Relaxed point defects in La3BiO4Se3 (Amm2)

Each is one defect in a periodic cell, named by the atoms that it adds and removes. Nearby atoms may have rearranged, and its site needn't be the most stable one. Unless it was free, the lattice is the bulk crystal's, which may come from another functional.

Bi in place of one O atom (Bi6La15O19Se15, charge +3), loosely relaxed in r2SCAN:
55
Lattice="-8.4951 -2.0346 6.6335 -8.4951 -2.0346 -6.6335 8.4951 -8.1382 0" pbc="T T T"
Se -3.028 -8.083 -4.885
Se -5.326 -4.156 -4.745
Se -0.03 -8.018 -4.19
Se -8.359 -4.144 -4.174
La -10.483 -6.167 -2.662
La -1.991 -10.126 -2.588
La -2.212 -2.081 -2.586
La -6.493 -10.105 -2.472
La -6.509 -6.156 -2.498
La -2.083 -6.077 -2.537
La 1.927 -6.075 -2.534
La -6.515 -2.086 -2.411
O -4.233 -10.287 -1.592
O 6.067 -8.134 -1.492
O -4.303 -6.18 -1.514
O -10.45 -4.101 -1.481
O -4.339 -2.103 -1.431
O -2.187 -8.13 -1.31
O -2.204 -4.064 -1.301
O 2.03 -4.009 -1.256
O -0.031 -10.165 -1.205
O -6.433 -8.223 -1.201
O 2.022 -8.117 -1.23
O -8.53 -6.171 -1.227
O -0.08 -6.064 -1.215
O -6.401 -4.134 -1.196
O -0.117 -1.874 -1.207
Bi -12.313 -4.111 -0.413
Bi -4.233 -8.102 -0.329
Bi 4.006 -8.132 -0.302
Bi -4.306 -4.084 -0.263
La -8.634 -8.179 -0.073
La -8.479 -4.122 -0.06
La -0.111 -4.006 -0.072
La -0.116 -8.102 -0.044
La 7.656 -8.151 0.076
Bi -14.947 -3.637 1.085
Se -1.987 -10.227 1.69
Se -11.371 -6.1 1.704
Se -3.059 -6.172 1.752
Se -5.566 -6.133 1.849
Se 2.969 -6.138 1.824
Se -2.761 -2.029 1.77
Se -5.246 -2.019 1.887
Se -4.72 -10.188 2.248
Se -8.084 -2.009 2.338
Se -8.472 -6.055 2.475
Se 0.014 -6.149 2.469
La -2.144 -8.107 4.021
La -6.531 -4.143 4.111
O -4.297 -3.913 5.013
O -4.363 -8.068 5.094
O -2.214 -6.108 5.295
O -0.152 -8.272 5.434
Bi -4.29 -6.16 6.272

Bi in place of one O atom (Bi6La15O19Se15, charge +5), relaxed in r2SCAN:
55
Lattice="-8.4951 -2.0346 6.6335 -8.4951 -2.0346 -6.6335 8.4951 -8.1382 0" pbc="T T T"
Se -5.458 -4.081 -4.971
Se -3.543 -8.134 -4.666
Se -0.676 -8.123 -4.537
Se -8.615 -3.997 -4.127
La -2.121 -10.189 -2.787
La -6.021 -2.061 -2.669
La -6.416 -6 -2.622
La -6.297 -10.159 -2.474
La 2.261 -6.121 -2.545
La -10.417 -6.038 -2.452
La -1.921 -2.095 -2.494
La -1.86 -6.176 -2.352
O -4.107 -10.207 -1.48
O -4.146 -6.15 -1.515
O 2.222 -8.258 -1.368
O -6.255 -4.016 -1.355
O -4.049 -2.139 -1.428
O -8.387 -10.191 -1.335
O -10.561 -8.112 -1.255
O -6.336 -8.056 -1.335
O -14.793 -4.113 -1.291
O 6.474 -8.161 -1.171
O -8.384 -6.06 -1.22
O 0.23 -6.092 -1.197
O -1.471 -8.517 -1.118
O -1.959 -4.13 -1.141
O -10.006 -3.501 -0.889
Bi 4.438 -8.156 -0.291
Bi -4.526 -7.837 -0.208
Bi -12.952 -4.289 -0.185
Bi -4.011 -4.052 -0.234
La -8.461 -8.159 -0.102
La 0.248 -4.02 -0.042
La 0.516 -7.936 0.108
La -8.007 -4.278 0.152
Bi -2.277 -10.04 0.449
Se -5.607 -6.156 1.673
Se -5.687 -2.041 1.748
Se -6.715 -10.175 1.781
Se 2.486 -6.055 1.759
Se -11.306 -6.18 1.922
Se -2.911 -6.085 1.908
Se -3.209 -2.099 1.889
Se -0.208 -10.171 2.298
Se -0.295 -6.033 2.417
Se -8.625 -6.216 2.479
Se -4.021 -10.259 2.655
La -1.99 -8.154 4.142
La -6.341 -4.117 4.064
O -4.11 -3.944 5.119
O -4.139 -8.133 5.24
O -6.172 -6.08 5.267
O -8.345 -4.085 5.342
Bi -4.11 -6.147 6.365
La -8.402 -2.059 6.567

Bi in place of one O atom (Bi6La15O19Se15, charge -1), relaxed in r2SCAN:
55
Lattice="-8.4951 -2.0346 6.6335 -8.4951 -2.0346 -6.6335 8.4951 -8.1382 0" pbc="T T T"
Se -2.931 -8.302 -4.853
Se -5.391 -4.061 -4.7
Se 0.139 -8.123 -4.232
Se -8.423 -4.077 -4.156
La -2.019 -6.185 -2.651
La -6.703 -2.051 -2.586
La -10.635 -6.1 -2.472
La -6.554 -6.108 -2.512
La 1.997 -6.09 -2.499
La -2.167 -10.159 -2.43
La -6.483 -10.122 -2.296
O -4.271 -6.21 -1.694
O -2.036 -4.14 -1.545
O -4.306 -9.974 -1.294
O 1.904 -8.158 -1.341
O -10.657 -8.125 -1.254
O -2.145 -8.112 -1.267
O -6.608 -4.058 -1.313
O 0.002 -2.055 -1.26
O -0.127 -10.164 -1.179
O -8.576 -10.13 -1.17
O -8.615 -6.115 -1.208
O -0.069 -6.099 -1.226
O -10.67 -4.075 -1.216
O -6.473 -8.075 -1.09
O 2.046 -4.112 -1.104
O -15.04 -4.064 -0.934
Bi 4.297 -8.316 -0.717
Bi -4.179 -3.971 -0.725
Bi -4.282 -7.994 -0.258
Bi -12.877 -4.097 -0.2
La -0.076 -8.085 -0.06
La -8.607 -4.105 -0.06
La -8.618 -8.115 -0.002
La 8.278 -8.147 -0.013
La -0.154 -4.079 -0.042
Se -2.627 -2.062 0.754
Bi -5.731 -2.096 1.175
Se -2.803 -10.157 1.747
Se -11.381 -6.114 1.784
Se -2.923 -5.964 1.784
Se -5.283 -10.2 1.966
Se 3.089 -6.198 1.977
Se -5.395 -6.03 1.955
Se -8.353 -6.08 2.45
Se 0.107 -6.104 2.48
Se -8.214 -2.008 2.452
Se -4.396 -2.001 3.4
La -2.034 -8.033 4.03
La -10.356 -4.092 3.984
La -6.425 -4.112 4.298
O -2.012 -10.127 5.05
O -4.256 -8.017 4.971
O -4.289 -4.235 5.348
Bi -4.29 -6.23 6.397

Bi in place of one O atom (Bi6La15O19Se15, charge -3), loosely relaxed in r2SCAN:
55
Lattice="-8.4951 -2.0346 6.6335 -8.4951 -2.0346 -6.6335 8.4951 -8.1382 0" pbc="T T T"
Se -5.98 -4.287 -5.173
Se -2.924 -8.091 -4.767
Se -0.046 -7.97 -4.149
Se -8.925 -3.977 -4.061
Bi -4.292 -2.453 -2.697
La -6.453 -10.105 -2.453
La -10.552 -6.166 -2.517
La -6.545 -5.967 -2.461
La -7.182 -1.961 -2.518
La -2.297 -10.106 -2.435
La 2.085 -6.178 -2.414
La -1.986 -5.953 -2.433
O -4.348 -9.88 -1.538
O -4.282 -6.005 -1.515
O -10.582 -8.203 -1.3
O -14.759 -4.028 -1.269
O 6.658 -8.274 -1.172
O 1.863 -8.241 -1.161
O -6.438 -7.976 -1.156
O -2.183 -7.976 -1.242
O -8.594 -6.081 -1.228
O 2.262 -4.153 -1.199
O -10.803 -4.069 -1.227
O -1.803 -4 -1.182
O -8.429 -10.161 -1.105
O 0.03 -6.079 -1.122
O -6.724 -4.042 -1.114
O 0.314 -2.029 -1.092
O -0.369 -10.134 -0.984
Bi 4.245 -8.399 -0.534
Bi -4.322 -8.024 -0.265
Bi -4.318 -4.061 -0.26
La -8.583 -8.081 -0.014
Bi -12.762 -8.009 -0.013
Bi -12.677 -4.351 -0.002
La -16.79 -4.056 0.048
La -0.18 -8.046 0.092
La -8.731 -4.106 0.065
La 0.188 -4.064 0.083
Se -10.879 -6.144 1.424
Se -5.609 -10.167 1.837
Se -3.076 -10.162 1.827
Se -2.633 -6.19 1.816
Se -5.714 -2.062 1.775
Se 3.094 -6.075 1.933
Se -3.257 -2.072 1.967
Se -5.106 -6.18 2.097
Se -0.061 -10.027 2.491
Se -7.945 -6.05 2.523
Se 0.226 -6.034 2.572
La -9.873 -4.063 4.039
La -2.017 -8.225 4.231
La -6.245 -4.056 4.172
O -4.211 -8.55 4.953
O -4.182 -4.12 5.226

Bi in place of one O atom (Bi6La15O19Se15, charge +2, atomic moments summing to 0.7 μB), loosely relaxed in r2SCAN:
55
Lattice="-8.4951 -2.0346 6.6335 -8.4951 -2.0346 -6.6335 8.4951 -8.1382 0" pbc="T T T"
Se -2.944 -8.151 -4.842
Se -5.699 -4.366 -4.782
Se -3.231 -4.396 -4.609
Se -8.506 -4.075 -4.191
Se 0.04 -8.098 -4.148
La -6.466 -10.086 -2.555
La -10.51 -6.151 -2.605
La -6.513 -2.028 -2.579
La -2.031 -2.05 -2.551
La -2.049 -10.128 -2.53
La -6.511 -6.185 -2.499
La 1.926 -6.011 -2.506
La -1.989 -6.137 -2.448
O -4.274 -9.944 -1.695
O -4.252 -6.128 -1.584
O -4.3 -2.047 -1.597
O -10.368 -4.063 -1.503
O 6.152 -8.118 -1.433
O -10.59 -8.167 -1.267
O 2.068 -8.116 -1.315
O -6.335 -4.082 -1.339
O -2.122 -4.041 -1.259
O 2.026 -4.005 -1.254
O -6.455 -8.176 -1.237
O -2.069 -8.136 -1.199
O -8.482 -6.137 -1.182
O -8.436 -2.025 -1.202
O -8.531 -10.309 -1.138
O -0.013 -6.072 -1.13
O -0.061 -1.881 -1.139
Bi -4.236 -8.118 -0.414
Bi 4.077 -8.123 -0.397
Bi -4.232 -4.046 -0.367
La -8.264 -4.075 -0.074
La -8.531 -8.176 -0.025
La 0.013 -8.149 -0.01
La -0.042 -3.997 -0.014
La 7.735 -8.115 0.19
Bi -11.679 -4.282 0.253
Bi -14.563 -4.003 0.415
Se -2.981 -10.045 1.807
Se 3.06 -6.156 1.816
Se -3.089 -6.083 1.805
Se -5.575 -6.037 1.836
Se -5.484 -2.012 1.831
Se -2.976 -2.023 1.762
Se -5.445 -9.881 1.913
Se -8.592 -6.069 2.465
Se 0.017 -6.12 2.467
Se -8.463 -2.065 2.473
La -2.009 -8.093 4.053
La -6.467 -4.119 4.109
O -4.306 -8.093 5.003
O -4.237 -4.214 5.024
Bi -4.237 -6.138 6.199

Bi in place of one O atom (Bi6La15O19Se15, charge +4, atomic moments summing to 0.7 μB), loosely relaxed in r2SCAN:
55
Lattice="-8.4951 -2.0346 6.6335 -8.4951 -2.0346 -6.6335 8.4951 -8.1382 0" pbc="T T T"
Se -2.978 -8.09 -4.897
Se -5.367 -4.063 -4.752
Se 0.034 -8.104 -4.194
Se -8.344 -4.058 -4.211
La -10.483 -6.192 -2.672
La -2.014 -10.143 -2.571
La -2.232 -2.086 -2.589
La -6.5 -10.075 -2.531
La -6.505 -6.136 -2.499
La -2.102 -6.07 -2.539
La 1.934 -6.082 -2.515
La -6.514 -2.091 -2.337
O -4.273 -10.328 -1.585
O 6.052 -8.136 -1.493
O -4.305 -6.174 -1.51
O -10.48 -4.127 -1.433
O -4.336 -2.099 -1.4
O -2.206 -8.137 -1.335
O -2.211 -4.067 -1.303
O 2.026 -4.016 -1.257
O -0.053 -10.179 -1.19
O -6.433 -8.214 -1.216
O 2.016 -8.117 -1.197
O -8.536 -6.171 -1.248
O -0.098 -6.073 -1.231
O -6.405 -4.137 -1.17
O -0.116 -1.881 -1.238
Bi -12.334 -4.171 -0.439
Bi -4.247 -8.098 -0.337
Bi 4.013 -8.133 -0.287
Bi -4.297 -4.091 -0.241
La -8.626 -8.181 -0.091
La -0.115 -4.011 -0.083
La -0.144 -8.1 -0.043
La -8.486 -4.141 -0.037
La 7.658 -8.173 0.054
Bi -6.445 -11.6 1.101
Se -1.948 -10.222 1.706
Se -3.047 -6.186 1.743
Se -11.4 -6.069 1.69
Se -5.554 -6.166 1.841
Se 3.024 -6.087 1.837
Se -2.741 -2.034 1.789
Se -5.227 -2.027 1.904
Se -4.688 -10.158 2.328
Se -8.068 -2.014 2.306
Se -8.477 -6.109 2.46
Se 0.043 -6.126 2.453
La -2.148 -8.11 4.024
La -6.553 -4.183 4.059
O -4.314 -3.924 4.983
O -4.359 -8.064 5.109
O -2.216 -6.107 5.293
O -0.125 -8.283 5.419
Bi -4.298 -6.165 6.276

Bi in place of one O atom (Bi6La15O19Se15, charge -2, atomic moments summing to 0.7 μB), relaxed in r2SCAN:
55
Lattice="-8.4951 -2.0346 6.6335 -8.4951 -2.0346 -6.6335 8.4951 -8.1382 0" pbc="T T T"
Se -3.042 -8.297 -4.824
Se -5.335 -4.041 -4.687
Se -0.004 -8.146 -4.188
Se -8.362 -4.071 -4.122
La -2.011 -6.171 -2.616
La -6.698 -2.039 -2.583
La -2.146 -10.134 -2.453
La -10.618 -6.1 -2.494
La -6.524 -6.089 -2.489
La 2.032 -6.099 -2.498
La -6.5 -10.118 -2.323
O -4.258 -6.266 -1.717
O -1.928 -4.135 -1.549
O 1.922 -8.166 -1.352
O -4.299 -9.984 -1.327
O -6.592 -4.031 -1.28
O -0.124 -10.162 -1.173
O -10.636 -8.111 -1.235
O -2.121 -8.12 -1.229
O -8.605 -6.101 -1.201
O -0.022 -6.106 -1.208
O -10.671 -4.059 -1.238
O -8.555 -10.129 -1.141
O -6.472 -8.08 -1.112
O 2.081 -4.084 -1.148
O -15.005 -4.056 -1.005
Bi -4.134 -3.838 -0.752
Bi 4.251 -8.506 -0.564
Bi -4.272 -7.994 -0.269
Bi -12.856 -4.072 -0.254
La -8.625 -4.097 -0.053
La -0.081 -4.062 -0.051
La 8.324 -8.161 -0.019
La -8.6 -8.112 0
La -0.038 -8.085 -0.041
Se -2.434 -2.116 0.751
Bi -5.882 -2.305 1.181
Se -2.983 -10.162 1.834
Se -11.327 -6.091 1.788
Se -2.928 -6 1.801
Se -5.468 -10.208 1.897
Se 2.978 -6.198 1.938
Se -5.394 -6.068 1.923
Se -8.335 -6.077 2.432
Se 0.015 -10.069 2.502
Se 0.05 -6.069 2.511
Se -4.385 -1.951 3.29
La -10.319 -4.064 4.01
La -2.061 -8.074 4.076
La -6.393 -4.1 4.228
O -4.263 -7.961 4.963
O -1.998 -10.141 5.131
O -4.265 -4.22 5.306
O -8.409 -4.077 5.338
Bi -4.276 -6.218 6.371

Bi in place of one Se atom (Bi6La15O20Se14, charge +1), loosely relaxed in r2SCAN:
55
Lattice="-8.4951 -2.0346 6.6335 -8.4951 -2.0346 -6.6335 8.4951 -8.1382 0" pbc="T T T"
Se -3.033 -8.259 -4.837
Se -5.373 -4.131 -4.693
Se -8.22 -4.119 -4.178
Se 0.048 -8.116 -4.138
La -2.018 -6.143 -2.59
La -6.508 -2.021 -2.556
La -2.065 -10.191 -2.504
La -6.519 -6.181 -2.522
La -10.587 -6.082 -2.478
La 1.988 -6.069 -2.43
La -6.536 -10.184 -2.25
O -4.241 -2.025 -1.703
O -4.26 -6.172 -1.635
O -4.26 -10.114 -1.44
O -2.11 -4.097 -1.418
O -2.149 -8.147 -1.27
O 6.334 -8.126 -1.338
O -10.67 -4.058 -1.256
O -6.418 -4.111 -1.309
O -10.679 -8.125 -1.247
O 2.065 -8.137 -1.249
O -8.564 -6.106 -1.204
O -0.061 -6.123 -1.185
O -8.533 -2.053 -1.215
O -8.605 -10.164 -1.095
O -6.444 -8.12 -1.099
O -0.127 -2.045 -1.071
O -14.953 -4.057 -0.977
O 2.043 -4.116 -1.042
Bi -4.261 -4.072 -0.569
Bi 4.253 -8.162 -0.422
Bi -4.218 -8.131 -0.312
Bi -12.731 -4.088 -0.174
La -8.506 -4.08 -0.058
La -0.033 -8.158 -0.049
La -8.6 -8.105 0.023
La -0.182 -4.116 0.034
La 8.295 -8.139 0.077
Se -2.717 -1.981 1.648
Se -11.289 -6.11 1.737
Se -2.903 -10.091 1.805
Se -2.87 -5.913 1.783
Se -5.398 -10.048 1.922
Se 2.971 -6.415 1.927
Bi -5.433 -2.365 1.858
Se -5.311 -5.546 1.959
Se 0.05 -6.204 2.497
Se -8.27 -6.057 2.478
Se -8.346 -2.016 2.49
La -10.479 -4.071 4.04
La -2.044 -8.104 4.111
La -6.546 -4.089 4.491
O -4.269 -8.113 5.098
O -4.262 -4.08 5.262
Bi -4.236 -6.136 6.419

Bi in place of one Se atom (Bi6La15O20Se14, charge +3), loosely relaxed in r2SCAN:
55
Lattice="-8.4951 -2.0346 6.6335 -8.4951 -2.0346 -6.6335 8.4951 -8.1382 0" pbc="T T T"
La -8.479 -2.036 -6.598
Se -3.045 -8.288 -4.802
Se -5.763 -4.091 -4.835
Se 0.16 -8.137 -4.168
Se -8.782 -4.102 -4.183
La -6.511 -6.14 -2.556
La -1.948 -6.138 -2.615
La 2.043 -6.081 -2.499
La -2.008 -2.05 -2.505
La -6.45 -2.035 -2.527
La -2.01 -10.172 -2.44
La -10.543 -6.133 -2.43
La -6.397 -10.13 -2.329
O -4.213 -6.132 -1.654
O -4.211 -2.053 -1.565
O -4.19 -10.102 -1.4
O -2.094 -8.095 -1.261
O -6.38 -4.12 -1.349
O -2.063 -4.114 -1.293
O -6.348 -8.105 -1.155
O 2.14 -8.12 -1.245
O -8.494 -6.138 -1.212
O 0.016 -6.101 -1.236
O -10.624 -4.091 -1.171
O 2.13 -4.12 -1.16
O -8.471 -2.039 -1.164
O -8.467 -10.161 -1.146
O -10.613 -8.151 -1.132
O -14.823 -4.049 -1.148
O 0 -2.047 -1.136
Bi -4.152 -4.22 -0.541
Bi 4.331 -8.034 -0.424
Bi -4.18 -8.12 -0.293
Bi -12.686 -4.077 -0.186
La -0.01 -8.091 -0.073
La -8.514 -4.129 -0.087
La -8.466 -8.13 0.033
La 0.001 -4.106 0.014
Bi -5.883 -2.258 1.283
Se -2.714 -10.088 1.788
Se -5.582 -5.769 1.843
Se 2.963 -6.315 1.874
Se -11.741 -6.1 1.93
Se -3.129 -5.906 1.856
Se -5.201 -10.082 1.96
Se -3.505 -2.032 2.253
Se -8.575 -6.038 2.45
Se -0.032 -6.175 2.471
Se -8.191 -2.029 2.555
La -1.973 -8.078 4.169
La -6.421 -4.116 4.378
O -4.205 -8.134 5.098
O -4.218 -4.112 5.28
O -2.06 -10.157 5.354
Bi -4.199 -6.108 6.443

Bi in place of one Se atom (Bi6La15O20Se14, charge +5), loosely relaxed in r2SCAN:
55
Lattice="-8.4951 -2.0346 6.6335 -8.4951 -2.0346 -6.6335 8.4951 -8.1382 0" pbc="T T T"
La 0.026 -10.159 -6.579
Se -3.35 -8.248 -4.659
Se -5.193 -4.092 -4.668
Se -0.069 -8.107 -4.192
Se -8.45 -4.1 -4.189
La -1.99 -6.169 -2.599
La -6.46 -2.039 -2.556
La -2.022 -10.167 -2.522
La -10.581 -6.133 -2.481
La -6.464 -6.089 -2.535
La -2.007 -1.995 -2.483
La -6.337 -10.184 -2.355
La 2.066 -6.13 -2.431
O -4.197 -6.069 -1.633
O -4.195 -2.102 -1.506
O -2.054 -4.082 -1.359
O -4.185 -10.088 -1.349
O -2.14 -8.135 -1.278
O -12.682 -6.158 -1.309
O -8.518 -6.141 -1.267
O 0.008 -6.103 -1.261
O -10.648 -4.068 -1.292
O -6.341 -4.067 -1.291
O -8.448 -10.175 -1.209
O -10.62 -8.176 -1.22
O 2.131 -8.173 -1.226
O -6.326 -8.111 -1.238
O 6.403 -8.134 -1.19
O 2.162 -4.088 -1.166
O -8.503 -2.042 -1.206
O 0.006 -2.025 -1.157
O -14.817 -4.042 -1.047
Bi -4.091 -4.189 -0.554
Bi -4.198 -8.162 -0.277
Bi 4.312 -8.041 -0.333
Bi -12.669 -4.053 -0.178
La -8.609 -4.136 -0.167
La -8.47 -8.158 -0.054
La -0.069 -8.113 -0.109
La 0.02 -4.08 -0.029
Bi -6.042 -2.405 1.139
Se -11.183 -6.086 1.744
Se -2.515 -6.032 1.742
Se -6.01 -5.525 1.724
Se -2.949 -10.104 1.845
Se 2.691 -6.28 1.759
Se -5.413 -10.06 1.899
Se -0.199 -6.163 2.396
Se -8.253 -5.998 2.396
Se -8.281 -2.042 2.521
Se -4.083 -1.994 2.715
La -2.006 -8.132 4.183
La -6.362 -4.039 4.399
O -4.218 -8.197 5.158
Bi -4.192 -6.096 6.445

Bi in place of one Se atom (Bi6La15O20Se14, charge -1), loosely relaxed in r2SCAN:
55
Lattice="-8.4951 -2.0346 6.6335 -8.4951 -2.0346 -6.6335 8.4951 -8.1382 0" pbc="T T T"
Se -2.93 -8.153 -4.852
Se -5.244 -4.058 -4.623
Se -7.998 -4.081 -4.236
Se 0.096 -8.145 -4.132
La -2.104 -10.173 -2.527
La -10.594 -6.111 -2.538
La -6.493 -6.142 -2.453
La -2.091 -6.106 -2.536
La -2.077 -2.051 -2.533
La -6.513 -2.031 -2.468
La 1.988 -6.073 -2.448
La -6.551 -10.143 -2.344
O -4.286 -6.282 -1.592
O -4.296 -10.152 -1.488
O -4.291 -2.03 -1.518
O -2.149 -4.083 -1.366
O -2.151 -8.164 -1.275
O -10.668 -8.115 -1.291
O 6.339 -8.14 -1.343
O -10.684 -4.068 -1.339
O -0.082 -10.191 -1.193
O 2.041 -8.127 -1.178
O -8.593 -6.091 -1.205
O -0.085 -6.109 -1.177
O -6.45 -4.092 -1.158
O -0.099 -2.044 -1.177
O -8.61 -10.164 -1.126
O -6.485 -8.137 -1.093
O -14.957 -4.076 -1.085
O 2.025 -4.062 -1.096
Bi 4.138 -8.209 -0.258
Bi -4.277 -8.114 -0.285
Bi -12.805 -4.099 -0.258
Bi -4.375 -4.016 -0.241
La 8.302 -8.154 0.015
La -8.655 -8.112 0.016
La -0.112 -8.137 -0.025
La -8.631 -4.083 -0.022
La -0.193 -4.08 0.008
Se -2.446 -2.032 1.618
Se -11.146 -6.085 1.678
Se -2.816 -6.101 1.735
Se -2.897 -10.183 1.798
Se -5.397 -10.19 1.947
Se -5.358 -6.095 1.921
Se 3.048 -6.125 1.907
Bi -5.278 -2.031 1.961
Se -8.195 -6.088 2.455
Se 0.141 -6.116 2.508
Se -8.324 -2.033 2.466
La -2.099 -8.131 4.119
La -6.541 -4.099 4.27
O -4.3 -7.977 5.054
O -4.292 -4.077 5.154
Bi -4.299 -6.121 6.359

Bi in place of one Se atom (Bi6La15O20Se14, charge -3), loosely relaxed in r2SCAN:
55
Lattice="-8.4951 -2.0346 6.6335 -8.4951 -2.0346 -6.6335 8.4951 -8.1382 0" pbc="T T T"
Se -2.488 -8.064 -5.14
Se -5.385 -4.079 -4.674
Se 0.486 -8.157 -4.158
Se -8.118 -4.067 -4.115
La -2.045 -6.107 -2.555
La -2.012 -10.166 -2.55
La -6.545 -6.156 -2.457
La -10.647 -6.111 -2.472
La -2.065 -2.042 -2.488
La -6.566 -10.125 -2.407
La 1.998 -6.051 -2.44
La -6.418 -2.051 -2.441
O -4.282 -6.309 -1.674
O -4.262 -10.12 -1.575
O -4.243 -2.205 -1.588
O -2.108 -8.157 -1.323
O -2.11 -4.136 -1.302
O -10.624 -3.999 -1.317
O -8.573 -10.151 -1.169
O -0.032 -10.158 -1.17
O -10.716 -8.119 -1.203
O 2.089 -8.143 -1.179
O -0.079 -6.135 -1.178
O -6.456 -4.147 -1.176
O -6.452 -8.154 -1.146
O -8.589 -6.104 -1.128
O 2 -4.061 -1.138
O -14.958 -3.993 -1.085
O -0.065 -2.044 -1.112
Bi -4.252 -8.133 -0.331
Bi -12.793 -4.043 -0.296
Bi -4.313 -4.023 -0.29
Bi 4.064 -8.008 -0.05
La -8.687 -8.154 0.043
La -0.024 -8.117 0.017
La 8.288 -8.121 0.029
Bi 4.236 -4.34 -0.045
La -8.592 -4.067 -0.006
La -0.096 -4.099 0.037
Se 2.509 -6.221 1.437
Se -2.464 -2.07 1.591
Se -2.661 -10.137 1.706
Se -11.332 -6.068 1.724
Se -5.615 -6.126 1.852
Se -3.118 -6.104 1.857
Bi -5.274 -2.083 1.941
Se -5.21 -10.158 2.04
Se -8.197 -2.035 2.481
Se -8.437 -6.098 2.557
Se -0.276 -6.074 2.688
La -2.112 -8.141 4.135
La -6.503 -4.097 4.314
O -4.3 -8.021 5.086
O -4.3 -3.858 5.102
O -2.076 -10.177 5.253

Bi in place of one Se atom (Bi6La15O20Se14, charge +2, atomic moments summing to 0.7 μB), loosely relaxed in r2SCAN:
55
Lattice="-8.4951 -2.0346 6.6335 -8.4951 -2.0346 -6.6335 8.4951 -8.1382 0" pbc="T T T"
Se -2.899 -8.234 -4.809
Se -5.734 -4.084 -4.816
Se 0.17 -8.143 -4.174
Se -8.767 -4.085 -4.183
La -1.969 -6.107 -2.582
La -2.018 -10.171 -2.46
La -10.54 -6.138 -2.483
La -6.499 -6.115 -2.538
La 2.044 -6.087 -2.525
La -2.025 -2.058 -2.467
La -6.448 -2.04 -2.514
La -6.362 -10.141 -2.397
O -4.216 -6.107 -1.591
O -4.225 -2.044 -1.486
O -4.186 -10.104 -1.398
O -2.1 -8.094 -1.266
O 2.142 -8.098 -1.26
O 6.443 -8.128 -1.255
O -6.383 -4.111 -1.305
O -8.429 -10.17 -1.164
O -10.589 -8.154 -1.179
O -6.338 -8.123 -1.186
O -8.501 -6.132 -1.205
O 0.011 -6.086 -1.225
O -14.8 -4.065 -1.199
O -10.616 -4.1 -1.191
O -2.085 -4.091 -1.22
O 2.154 -4.098 -1.205
O 0.041 -2.045 -1.17
O -8.478 -2.035 -1.145
Bi 4.328 -7.992 -0.399
Bi -4.177 -4.232 -0.406
Bi -4.2 -8.125 -0.268
Bi -12.695 -4.086 -0.231
La -0.04 -8.069 -0.073
La -8.544 -4.137 -0.062
La -8.455 -8.143 0.007
La -16.924 -4.077 0.002
La 0.047 -4.076 0.001
Bi -6.074 -2.043 1.146
Se -2.777 -10.142 1.809
Se -5.531 -6.014 1.842
Se -5.242 -10.148 1.935
Se 3.103 -6.203 1.881
Se -11.722 -6.103 1.916
Se -3.035 -6.031 1.854
Se -8.567 -6.073 2.45
Se 0.044 -6.144 2.453
Se -3.886 -2.038 2.502
Se -8.318 -2.04 2.623
La -1.94 -8.093 4.145
La -6.387 -4.108 4.247
O -4.184 -8.13 5.076
O -4.211 -4.135 5.25
Bi -4.194 -6.104 6.41

O in place of one La atom (Bi5La14O21Se15, charge +1), loosely relaxed in r2SCAN:
55
Lattice="-8.4951 -2.0346 6.6335 -8.4951 -2.0346 -6.6335 8.4951 -8.1382 0" pbc="T T T"
Se -6.1 -4.044 -4.944
Se -2.757 -8.139 -4.816
Se -3.69 -4.189 -4.488
Se -9.073 -4.104 -4.318
Se 0.08 -8.158 -4.164
La -2.154 -2.162 -2.612
La -6.373 -10.175 -2.455
La -6.324 -6.134 -2.51
La 2.132 -6.028 -2.486
La -6.387 -2.028 -2.528
La -2.006 -10.184 -2.424
La -10.444 -6.147 -2.401
La -1.981 -6.098 -2.449
O -14.402 -4.087 -1.593
O -8.365 -9.954 -1.377
O -4.146 -6.113 -1.414
O -4.238 -2.026 -1.436
O -4.126 -10.123 -1.337
O 2.207 -8.095 -1.267
O -6.254 -4.089 -1.339
O 2.114 -4.005 -1.259
O -8.394 -2.058 -1.295
O 6.667 -8.349 -1.216
O -6.193 -8.096 -1.22
O -2.023 -8.125 -1.197
O -8.346 -6.111 -1.211
O 0.075 -6.058 -1.193
O -2.089 -4.05 -1.175
O -10.538 -8.124 -1.078
O -10.56 -4.09 -1.098
O -0.509 -0.605 -0.661
Bi -12.683 -4.078 -0.28
Bi -4.155 -8.101 -0.228
Bi -4.21 -4.061 -0.228
Bi 4.108 -8.238 -0.123
La -8.311 -8.188 -0.002
La 0.111 -8.123 -0.047
La -8.317 -4.074 -0.049
La 0.059 -4.037 -0.036
Se -6.213 -1.971 1.546
Se -6.154 -10.117 1.688
Se 3.252 -6.165 1.946
Se -5.334 -6.066 1.895
Se -2.82 -6.111 1.936
Se -3.024 -2.066 2.03
Se -0.849 -10.162 2.119
Se -3.298 -10.1 2.265
Se 0.167 -6.057 2.377
Se -8.64 -6.066 2.475
La -6.295 -4.02 4.096
La -1.904 -8.124 4.309
O -4.18 -8.129 5.221
O -4.146 -4.151 5.208
O -8.562 -3.89 5.273
Bi -4.163 -6.13 6.388
